Relaxed structures from a DFT study of Al(CH3)Cl adsorbed on Al/Sc-terminated Al3Sc(111)

They can include metastable forms and reference structures, such as a clean host or a free molecule. Learned potentials proposed many of the starting structures, and made any amorphous part.

A slab (Al49CClH3Sc16), relaxed in rev-vdW-DF2 with the first 32 atoms held:
70
Lattice="11.5808 0 0 -5.7904 10.0292 0 0 0 25" pbc="T T F"
Sc 0 0 6
Al 2.895 0 6
Sc 5.79 0 6
Al 8.686 0 6
Al -1.448 2.507 6
Al 1.448 2.507 6
Al 4.343 2.507 6
Al 7.238 2.507 6
Sc -2.895 5.015 6
Al 0 5.015 6
Sc 2.895 5.015 6
Al 5.79 5.015 6
Al -4.343 7.522 6
Al -1.448 7.522 6
Al 1.448 7.522 6
Al 4.343 7.522 6
Al 1.448 0.836 8.364
Al 4.343 0.836 8.364
Al 7.238 0.836 8.364
Al 10.133 0.836 8.364
Sc 0 3.343 8.364
Al 2.895 3.343 8.364
Sc 5.79 3.343 8.364
Al 8.686 3.343 8.364
Al -1.448 5.85 8.364
Al 1.448 5.85 8.364
Al 4.343 5.85 8.364
Al 7.238 5.85 8.364
Sc -2.895 8.358 8.364
Al 0 8.358 8.364
Sc 2.895 8.358 8.364
Al 5.79 8.358 8.364
Sc 2.888 1.675 10.714
Sc 8.687 1.672 10.715
Sc -0.004 6.688 10.71
Sc 5.785 6.695 10.715
Al -0.002 1.71 10.768
Al 5.788 1.706 10.814
Al -1.426 4.169 10.757
Al 1.416 4.167 10.762
Al 4.363 4.18 10.759
Al 7.208 4.178 10.759
Al -2.896 6.732 10.77
Al 2.888 6.734 10.774
Al -4.321 9.182 10.761
Al -1.457 9.189 10.786
Al 1.444 9.192 10.783
Al 4.309 9.178 10.767
Sc -2.893 5.019 13.057
Sc 2.89 5.019 13.063
Sc 5.786 10.025 13.056
Sc 5.787 0.019 13.245
Al -1.407 2.537 13.223
Al 1.409 2.525 13.238
Al 4.234 2.516 13.172
Al 7.355 2.511 13.188
Al -0.008 5.001 13.249
Al 5.783 4.984 13.199
Al -4.332 7.53 13.249
Al -1.485 7.51 13.21
Al 1.482 7.519 13.203
Al -2.942 9.977 13.174
Al 2.93 9.972 13.176
Al 4.332 7.524 13.265
Al 5.779 2.162 15.293
Cl -0.005 9.986 15.866
H 5.775 4.321 16.696
C 5.782 3.246 16.924
H 4.897 3.011 17.535
H 6.677 3.021 17.524

A slab (Al49CClH3Sc16), relaxed in rev-vdW-DF2 with the first 32 atoms held:
70
Lattice="11.5808 0 0 -5.7904 10.0292 0 0 0 25" pbc="T T F"
Sc 0 0 6
Al 2.895 0 6
Sc 5.79 0 6
Al 8.686 0 6
Al -1.448 2.507 6
Al 1.448 2.507 6
Al 4.343 2.507 6
Al 7.238 2.507 6
Sc -2.895 5.015 6
Al 0 5.015 6
Sc 2.895 5.015 6
Al 5.79 5.015 6
Al -4.343 7.522 6
Al -1.448 7.522 6
Al 1.448 7.522 6
Al 4.343 7.522 6
Al 1.448 0.836 8.364
Al 4.343 0.836 8.364
Al 7.238 0.836 8.364
Al 10.133 0.836 8.364
Sc 0 3.343 8.364
Al 2.895 3.343 8.364
Sc 5.79 3.343 8.364
Al 8.686 3.343 8.364
Al -1.448 5.85 8.364
Al 1.448 5.85 8.364
Al 4.343 5.85 8.364
Al 7.238 5.85 8.364
Sc -2.895 8.358 8.364
Al 0 8.358 8.364
Sc 2.895 8.358 8.364
Al 5.79 8.358 8.364
Sc 2.884 1.665 10.705
Sc 8.683 1.675 10.705
Sc -0.011 6.684 10.706
Sc 5.787 6.686 10.714
Al -0.005 1.707 10.774
Al 5.783 1.708 10.773
Al -1.426 4.164 10.768
Al 1.442 4.178 10.804
Al 4.345 4.171 10.802
Al 7.222 4.157 10.752
Al -2.9 6.716 10.767
Al 2.889 6.699 10.804
Al -4.326 9.178 10.765
Al -1.486 9.173 10.767
Al 1.467 9.18 10.763
Al 4.31 9.193 10.753
Sc 8.678 5.011 13.07
Sc -0.012 10.025 13.055
Sc 5.784 10.028 13.065
Al 1.408 2.491 13.212
Al 4.361 2.471 13.19
Al 7.233 2.49 13.239
Al 5.827 4.924 13.152
Al -0.041 4.974 13.197
Al -4.342 7.53 13.202
Al 1.421 7.573 13.18
Al 4.289 7.606 13.157
Al 2.875 10.026 13.227
Al -1.442 2.517 13.251
Sc 2.904 5.021 13.274
Al -1.473 7.525 13.264
Al -2.915 9.998 13.258
Al 4.793 6.104 15.31
Cl 2.877 5.013 15.886
H 6.664 7.169 16.722
C 5.725 6.644 16.946
H 5.084 7.313 17.541
H 5.955 5.759 17.56

A slab (Al49CClH3Sc16), relaxed in rev-vdW-DF2 with the first 32 atoms held:
70
Lattice="11.5808 0 0 -5.7904 10.0292 0 0 0 25" pbc="T T F"
Sc 0 0 6
Al 2.895 0 6
Sc 5.79 0 6
Al 8.686 0 6
Al -1.448 2.507 6
Al 1.448 2.507 6
Al 4.343 2.507 6
Al 7.238 2.507 6
Sc -2.895 5.015 6
Al 0 5.015 6
Sc 2.895 5.015 6
Al 5.79 5.015 6
Al -4.343 7.522 6
Al -1.448 7.522 6
Al 1.448 7.522 6
Al 4.343 7.522 6
Al 1.448 0.836 8.364
Al 4.343 0.836 8.364
Al 7.238 0.836 8.364
Al 10.133 0.836 8.364
Sc 0 3.343 8.364
Al 2.895 3.343 8.364
Sc 5.79 3.343 8.364
Al 8.686 3.343 8.364
Al -1.448 5.85 8.364
Al 1.448 5.85 8.364
Al 4.343 5.85 8.364
Al 7.238 5.85 8.364
Sc -2.895 8.358 8.364
Al 0 8.358 8.364
Sc 2.895 8.358 8.364
Al 5.79 8.358 8.364
Sc 2.889 1.675 10.706
Sc 8.689 1.667 10.707
Sc 0.005 6.685 10.707
Sc 5.787 6.688 10.716
Al -0.005 1.711 10.775
Al 5.789 1.707 10.766
Al -1.451 4.181 10.801
Al 1.411 4.163 10.775
Al 4.351 4.16 10.751
Al 7.224 4.17 10.805
Al -2.895 6.703 10.806
Al 2.894 6.717 10.767
Al -4.322 9.195 10.752
Al -1.479 9.177 10.766
Al 1.478 9.176 10.759
Al 4.316 9.179 10.768
Sc 0.009 10.024 13.048
Sc 0.004 -0.001 13.066
Sc 2.898 5.011 13.066
Al -1.401 2.503 13.202
Al 4.351 2.501 13.23
Al 7.211 2.457 13.197
Al 5.745 4.925 13.155
Al 0.027 4.976 13.202
Al 4.339 7.524 13.212
Al -4.29 7.605 13.161
Al -1.418 7.57 13.197
Al -2.887 10.025 13.23
Al 1.442 2.51 13.268
Sc 8.673 5.022 13.273
Al 1.475 7.537 13.251
Al 2.896 9.997 13.251
Al 6.801 6.096 15.312
Cl -2.864 4.999 15.884
H 4.926 7.152 16.726
C 5.855 6.608 16.95
H 5.602 5.708 17.534
H 6.496 7.248 17.575

A slab (Al49CClH3Sc16), relaxed in rev-vdW-DF2 with the first 32 atoms held:
70
Lattice="11.5808 0 0 -5.7904 10.0292 0 0 0 25" pbc="T T F"
Sc 0 0 6
Al 2.895 0 6
Sc 5.79 0 6
Al 8.686 0 6
Al -1.448 2.507 6
Al 1.448 2.507 6
Al 4.343 2.507 6
Al 7.238 2.507 6
Sc -2.895 5.015 6
Al 0 5.015 6
Sc 2.895 5.015 6
Al 5.79 5.015 6
Al -4.343 7.522 6
Al -1.448 7.522 6
Al 1.448 7.522 6
Al 4.343 7.522 6
Al 1.448 0.836 8.364
Al 4.343 0.836 8.364
Al 7.238 0.836 8.364
Al 10.133 0.836 8.364
Sc 0 3.343 8.364
Al 2.895 3.343 8.364
Sc 5.79 3.343 8.364
Al 8.686 3.343 8.364
Al -1.448 5.85 8.364
Al 1.448 5.85 8.364
Al 4.343 5.85 8.364
Al 7.238 5.85 8.364
Sc -2.895 8.358 8.364
Al 0 8.358 8.364
Sc 2.895 8.358 8.364
Al 5.79 8.358 8.364
Sc 2.897 1.67 10.714
Sc 8.681 1.67 10.713
Sc -0.001 6.691 10.715
Sc 5.785 6.689 10.711
Al 0.007 1.697 10.758
Al 5.788 1.709 10.767
Al -1.426 4.166 10.816
Al 1.429 4.159 10.759
Al 4.375 4.165 10.764
Al 7.227 4.179 10.79
Al -2.901 6.695 10.79
Al 2.894 6.718 10.759
Al -4.315 9.173 10.764
Al -1.481 9.176 10.767
Al 1.473 9.178 10.764
Al 4.314 9.178 10.759
Sc 5.783 0.004 13.053
Sc 2.897 5.018 13.057
Sc 5.788 10.025 13.056
Al 10.075 2.417 13.177
Al 1.43 2.517 13.206
Al 4.352 2.526 13.247
Al 7.173 2.494 13.189
Al 5.755 4.985 13.204
Al 0.049 5.109 13.182
Al -4.335 7.567 13.204
Al -1.469 7.585 13.19
Al 1.479 7.553 13.231
Al -2.908 10.012 13.247
Al 2.884 9.987 13.231
Sc -2.882 5.007 13.251
Al 4.334 7.527 13.259
Al -1.03 3.932 15.294
Cl 8.643 5.04 15.868
H 0.834 2.844 16.699
C -0.103 3.372 16.926
H -0.749 2.701 17.513
H 0.13 4.248 17.549

A slab (Al49CClH3Sc16), relaxed in rev-vdW-DF2 with the first 32 atoms held:
70
Lattice="11.5808 0 0 -5.7904 10.0292 0 0 0 25" pbc="T T F"
Sc 0 0 6
Al 2.895 0 6
Sc 5.79 0 6
Al 8.686 0 6
Al -1.448 2.507 6
Al 1.448 2.507 6
Al 4.343 2.507 6
Al 7.238 2.507 6
Sc -2.895 5.015 6
Al 0 5.015 6
Sc 2.895 5.015 6
Al 5.79 5.015 6
Al -4.343 7.522 6
Al -1.448 7.522 6
Al 1.448 7.522 6
Al 4.343 7.522 6
Al 1.448 0.836 8.364
Al 4.343 0.836 8.364
Al 7.238 0.836 8.364
Al 10.133 0.836 8.364
Sc 0 3.343 8.364
Al 2.895 3.343 8.364
Sc 5.79 3.343 8.364
Al 8.686 3.343 8.364
Al -1.448 5.85 8.364
Al 1.448 5.85 8.364
Al 4.343 5.85 8.364
Al 7.238 5.85 8.364
Sc -2.895 8.358 8.364
Al 0 8.358 8.364
Sc 2.895 8.358 8.364
Al 5.79 8.358 8.364
Sc 2.896 1.673 10.716
Sc 8.677 1.672 10.714
Sc -0.004 6.691 10.715
Sc 5.788 6.689 10.711
Al -0.013 1.698 10.758
Al 5.786 1.708 10.771
Al -1.439 4.164 10.756
Al 1.411 4.162 10.806
Al 4.346 4.178 10.779
Al 7.195 4.161 10.774
Al -2.897 6.721 10.765
Al 2.892 6.702 10.784
Al -4.322 9.183 10.76
Al -1.479 9.179 10.77
Al 1.468 9.18 10.765
Al 4.304 9.174 10.77
Sc 5.791 0.004 13.06
Sc 8.679 5.017 13.063
Sc 5.787 10.026 13.058
Al 1.485 2.425 13.206
Al -1.417 2.534 13.209
Al 4.395 2.515 13.208
Sc 2.88 5.01 13.18
Al 5.806 4.984 13.204
Al -0.055 5.082 13.185
Al -4.333 7.537 13.248
Al -1.475 7.542 13.241
Al 1.471 7.57 13.206
Al 4.331 7.557 13.213
Al -2.9 9.989 13.228
Al 2.89 10.014 13.244
Al 7.23 2.513 13.262
Al 1.28 4.106 15.302
H 3.708 5.473 15.377
C 2.904 5.029 16.001
H 3.413 4.296 16.649
H 2.536 5.856 16.63
Cl 0.008 3.392 16.856
